Relaxed surfaces of SrF8Ba6Bi3 (P4/mmm)

Miller indices refer to the conventional cell with roughly a = 4.2 Å, c = 25.6 Å. A slab's termination, or an adsorbate's site, needn't be the most stable one. Unless it was free, the lattice is the bulk crystal's, which may come from another functional.

A (102) slab (36 Ba, 18 Bi, 48 F and 6 Sr atoms), relaxed in PBEsol with the first 38 atoms held:
108
Lattice="8.4048 0 0 0 27.0215 0 0 0 27.7818" pbc="T T F"
Bi 2.101 10.243 11.894
Bi 6.304 10.243 11.894
Bi 0 18.144 12.269
Bi 4.202 18.144 12.269
F 0 25.084 12.329
F 4.202 25.084 12.329
F 2.101 5.965 12.705
F 6.304 5.965 12.705
Ba 2.101 26.55 12.809
Ba 6.304 26.55 12.809
F 0 13.867 13.08
F 4.202 13.867 13.08
Ba 0 7.428 13.183
Ba 4.202 7.428 13.183
F 2.101 21.77 13.456
F 6.304 21.77 13.456
Ba 2.101 15.329 13.558
Ba 6.304 15.329 13.558
Sr 0 23.1 13.891
Sr 4.202 23.1 13.891
Ba 2.101 3.85 14.223
Ba 6.304 3.85 14.223
F 2.101 24.43 14.326
F 6.304 24.43 14.326
Ba 0 11.751 14.598
Ba 4.202 11.751 14.598
F 0 5.312 14.702
F 4.202 5.312 14.702
Ba 2.101 19.65 14.973
Ba 6.304 19.65 14.973
F 2.101 13.213 15.077
F 6.304 13.213 15.077
Bi 0 1.035 15.513
Bi 4.202 1.035 15.513
F 0 21.117 15.453
F 4.202 21.117 15.453
Bi 2.101 8.936 15.888
Bi 6.304 8.936 15.888
F 4.208 26.399 8.43
F 8.399 26.399 8.43
F 6.304 7.218 8.663
F 2.101 7.156 8.793
Bi 2.101 11.202 8.756
Ba 2.101 15.643 8.794
Ba 2.101 0.729 8.911
Ba 6.304 0.74 8.912
F 4.446 14.784 8.874
F 8.161 14.784 8.874
Ba 0.005 8.579 9.248
Ba 4.197 8.579 9.248
Bi 0.472 18.753 9.297
Bi 3.73 18.753 9.297
Ba 6.304 16.405 9.502
F 2.101 23.249 9.519
F 6.304 23.17 9.485
Sr 4.222 24.407 9.955
Sr 8.385 24.407 9.955
Ba 2.101 5.083 10.309
Ba 6.304 5.119 10.284
F 2.101 25.776 10.377
F 6.304 25.758 10.362
F 4.204 6.49 10.721
F 8.403 6.49 10.721
Ba 4.256 12.971 10.682
Ba 8.351 12.971 10.682
Ba 6.304 20.96 10.904
F 2.101 14.462 11.031
Ba 2.101 21.166 11.019
F 6.304 14.491 11.142
Bi 4.207 2.347 11.31
Bi 8.4 2.347 11.31
F 4.27 22.478 11.472
F 8.337 22.478 11.472
F 0.068 23.722 16.31
F 4.135 23.722 16.31
Bi 0.005 16.832 16.472
Bi 4.198 16.832 16.472
F 2.101 4.687 16.639
F 6.304 4.716 16.751
Ba 6.304 25.034 16.763
Ba 2.101 25.24 16.877
Ba 0.054 6.208 17.1
Ba 4.149 6.208 17.1
F 0.002 12.689 17.061
F 4.2 12.689 17.061
F 2.101 20.442 17.42
F 6.304 20.424 17.405
Ba 2.101 14.06 17.497
Ba 6.304 14.096 17.473
Sr 0.02 21.793 17.827
Sr 4.182 21.793 17.827
Ba 2.101 2.774 18.28
F 2.101 23.03 18.297
F 6.304 22.951 18.263
Bi 4.675 0.426 18.485
Bi 7.932 0.426 18.485
Ba 4.208 10.6 18.534
Ba 8.399 10.6 18.534
F 0.244 4.395 18.908
F 3.959 4.395 18.908
Ba 2.101 18.439 18.869
Ba 6.304 18.449 18.871
Ba 6.304 3.536 18.988
Bi 6.304 7.976 19.026
F 6.304 12.023 18.989
F 2.101 11.961 19.118
F 0.006 19.801 19.352
F 4.196 19.801 19.352

A (102) slab (18 Ba, 9 Bi, 24 F and 3 Sr atoms), relaxed in PBEsol with the first 19 atoms held:
54
Lattice="4.2024 0 0 0 27.0215 0 0 0 28.5318" pbc="T T F"
Bi 2.101 11.55 12.269
Bi 0 19.451 12.644
F 0 26.391 12.704
F 2.101 7.272 13.08
Ba 2.101 0.836 13.184
F 0 15.174 13.455
Ba 0 8.735 13.558
F 2.101 23.077 13.831
Ba 2.101 16.636 13.933
Sr 0 24.407 14.266
Ba 2.101 5.157 14.598
F 2.101 25.737 14.701
Ba 0 13.058 14.973
F 0 6.619 15.077
Ba 2.101 20.957 15.348
F 2.101 14.521 15.452
F 0 22.424 15.828
Bi 0 2.342 15.888
Bi 2.101 10.243 16.263
F 0 0.149 8.671
Bi 0 4.382 8.697
F 2.101 8.376 8.947
Ba 2.101 1.625 9.007
Ba 0 9.686 9.342
Bi 2.101 12.423 9.277
F 0 16.841 9.471
F 2.101 24.169 9.922
Ba 2.101 18.014 10.068
Sr 0 25.528 10.383
Ba 2.101 6.425 10.591
F 2.101 26.804 10.799
Ba 0 14.52 10.953
F 0 7.882 11.127
F 2.101 15.997 11.458
Ba 2.101 22.176 11.481
Bi 0 3.501 11.629
F 0 23.599 11.917
F 0 25.21 16.632
Bi 0 18.187 16.928
F 2.101 6.047 17.083
Ba 2.101 26.628 17.085
Ba 0 7.478 17.456
F 0 13.755 17.484
F 2.101 21.961 17.738
Ba 2.101 15.213 18.009
Sr 0 23.251 18.157
Ba 2.101 3.894 18.393
F 2.101 24.596 18.599
Ba 0 11.695 18.844
F 0 5.216 18.955
F 2.101 12.887 19.435
Ba 2.101 20.076 19.493
F 0 21.556 19.83
Bi 0 17.304 19.856

A (105) slab (24 Ba, 12 Bi, 32 F and 4 Sr atoms), relaxed in PBEsol with the first 36 atoms held:
72
Lattice="4.2024 0 0 0 33.1816 0 0 0 27.3298" pbc="T T F"
F 0 6.237 11.201
F 2.101 16.132 11.152
F 0 19.629 11.299
F 2.101 29.524 11.25
Ba 2.101 13.607 11.802
Ba 0 3.715 11.853
Ba 2.101 27.003 11.902
Bi 2.101 0.624 12.039
Bi 0 10.518 11.989
Sr 0 17.215 12.039
Bi 0 23.912 12.088
Ba 2.101 7.427 12.175
Ba 0 30.715 12.225
Ba 2.101 20.823 12.276
F 2.101 4.906 12.827
F 0 14.801 12.779
F 2.101 18.298 12.925
F 0 28.193 12.876
F 2.101 13.471 14.405
F 0 3.575 14.453
F 2.101 26.863 14.503
F 0 16.968 14.551
Ba 0 1.054 15.105
Ba 2.101 10.946 15.054
Bi 0 7.857 15.242
Ba 2.101 24.342 15.155
Sr 0 14.554 15.291
Bi 0 21.251 15.341
Bi 2.101 31.145 15.291
Ba 2.101 4.766 15.427
Ba 2.101 18.162 15.528
Ba 0 28.054 15.477
F 0 12.14 16.031
F 2.101 2.245 16.08
F 0 25.532 16.129
F 2.101 15.637 16.177
F 0 8.89 7.956
F 2.101 18.736 7.983
F 2.101 32.162 8.01
F 0 22.194 8.119
Ba 2.101 16.219 8.617
Ba 0 6.378 8.671
Ba 2.101 29.651 8.723
Bi 2.101 3.291 8.824
Ba 2.101 10.146 8.816
Bi 0 13.186 8.771
Ba 0 0.246 8.866
Sr 0 19.863 8.858
Ba 2.101 23.47 8.926
Bi 0 26.536 8.897
F 2.101 7.559 9.513
F 0 17.402 9.513
F 0 30.831 9.558
F 2.101 20.954 9.698
F 2.101 10.815 17.632
F 0 0.938 17.772
F 0 14.367 17.817
F 2.101 24.21 17.817
Bi 0 5.233 18.433
Ba 2.101 8.298 18.404
Sr 0 11.906 18.472
Ba 2.101 21.623 18.513
Bi 2.101 28.478 18.506
Ba 0 31.523 18.464
Ba 2.101 2.118 18.607
Bi 0 18.583 18.559
Ba 2.101 15.55 18.713
Ba 0 25.39 18.659
F 0 9.575 19.211
F 2.101 13.032 19.347
F 2.101 32.788 19.32
F 0 22.879 19.374

A (103) slab (18 Ba, 9 Bi, 24 F and 3 Sr atoms), relaxed in PBEsol with the first 22 atoms held:
54
Lattice="4.2024 0 0 0 28.6087 0 0 0 28.3856" pbc="T T F"
F 0 27.087 11.877
Ba 0 13.568 12.263
F 2.101 23.649 12.53
Ba 2.101 28.472 12.557
F 2.101 14.95 12.941
Bi 2.101 10.601 13.147
Sr 0 24.905 13.147
F 2.101 6.252 13.353
Ba 2.101 21.338 13.736
F 2.101 26.161 13.763
Ba 0 7.633 14.031
F 0 22.723 14.416
Ba 2.101 3.945 14.561
Bi 0 18.372 14.621
F 0 14.024 14.827
F 0 5.326 15.239
Bi 0 0.977 15.445
Ba 2.101 15.404 15.505
F 0 25.235 15.65
Ba 0 11.717 16.035
F 2.101 21.797 16.302
Ba 2.101 26.62 16.33
F 0 28.368 8.011
Ba 2.101 1.168 8.529
Bi 0 3.956 8.61
F 2.101 25.204 8.858
F 2.101 7.788 9.336
Sr 0 26.483 9.472
Ba 0 9.028 9.87
Ba 2.101 22.968 10.085
F 2.101 27.723 10.054
Bi 2.101 11.733 10.279
F 0 24.354 10.704
Ba 2.101 5.691 10.784
Bi 0 20.115 11.039
F 0 15.912 11.053
Bi 0 2.697 11.399
F 0 7.101 11.516
Ba 2.101 17.168 11.577
F 2.101 13.06 16.79
Sr 0 23.025 16.852
F 2.101 4.451 17.152
Bi 2.101 8.674 17.265
F 2.101 24.342 17.473
Ba 2.101 19.529 17.602
Ba 0 5.794 17.761
Ba 2.101 2.122 18.144
F 0 20.944 18.123
Bi 0 16.588 18.302
F 0 12.338 18.693
F 0 3.365 18.912
Ba 2.101 13.749 19.212
Ba 0 10.088 19.778
F 2.101 11.337 20.513

A (101) slab (18 Ba, 9 Bi, 24 F and 3 Sr atoms), relaxed in PBEsol with the first 18 atoms held:
54
Lattice="4.2024 0 0 0 26.0227 0 0 0 27.7896" pbc="T T F"
F 0 0.363 12.047
Ba 0 14.238 12.189
Ba 2.101 1.886 12.296
F 2.101 15.757 12.437
Ba 2.101 6.373 13.031
Bi 0 19.519 13.053
F 0 7.891 13.279
F 2.101 23.284 13.669
Bi 2.101 11.654 13.895
Sr 0 24.665 13.895
F 2.101 0.024 14.121
F 0 15.417 14.511
Bi 0 3.789 14.737
Ba 2.101 16.935 14.759
F 2.101 7.552 15.353
Ba 2.101 21.422 15.493
Ba 0 9.07 15.601
F 0 22.945 15.742
F 0 1.038 7.957
F 2.101 15.409 7.963
Ba 2.101 2.436 8.222
Ba 0 14.094 8.208
Ba 2.101 6.915 8.875
F 0 8.246 8.942
F 2.101 24.123 9.532
Sr 0 25.343 9.805
F 2.101 0.749 9.997
Bi 0 19.873 9.973
F 0 15.724 10.077
Bi 0 4.419 10.348
Bi 2.101 12.154 10.293
Ba 2.101 17.194 10.289
F 2.101 8.078 11.08
Ba 0 9.595 11.283
Ba 2.101 22.227 11.316
F 0 23.714 11.611
F 0 25.617 16.179
Ba 2.101 1.082 16.474
Ba 0 13.713 16.507
F 2.101 15.23 16.709
Bi 0 18.889 17.442
Ba 2.101 6.115 17.501
Bi 2.101 11.154 17.497
F 0 7.585 17.713
Bi 0 3.435 17.816
F 2.101 22.559 17.792
Sr 0 23.988 17.985
F 2.101 25.208 18.257
F 0 15.062 18.848
Ba 2.101 16.393 18.915
Ba 0 9.214 19.582
Ba 2.101 20.872 19.568
F 2.101 7.899 19.826
F 0 22.27 19.832
